Relaxed structures from a DFT study of a free-standing 1.24 nm thick (110) film of RuSi (Pm-3m); 6 atomic layers

They can include metastable forms, forms that only their symmetry keeps from distorting, and reference structures, such as a clean host or a free molecule. Many lattices were held, and may come from another functional.

A film (6 Ru and 6 Si atoms), relaxed in PBEsol:
12
Lattice="2.9158 0 0 0 4.1235 0 0 0 25.3" pbc="T T F"
Si 1.458 2.062 7.464
Ru 0 0 7.608
Si 1.458 0 9.53
Ru 0 2.062 9.625
Ru 0 0 11.627
Si 1.458 2.062 11.627
Si 1.458 0 13.673
Ru 0 2.062 13.673
Ru 0 0 15.675
Si 1.458 2.062 15.77
Ru 0 2.062 17.692
Si 1.458 0 17.836

A film (6 Ru and 6 Si atoms), relaxed in r2SCAN:
12
Lattice="2.9158 0 0 0 4.1235 0 0 0 25.3" pbc="T T F"
Si 1.458 2.062 7.462
Ru 0 0 7.586
Si 1.458 0 9.517
Ru 0 2.062 9.612
Ru 0 0 11.622
Si 1.458 2.062 11.627
Si 1.458 0 13.673
Ru 0 2.062 13.678
Ru 0 0 15.688
Si 1.458 2.062 15.783
Ru 0 2.062 17.714
Si 1.458 0 17.838
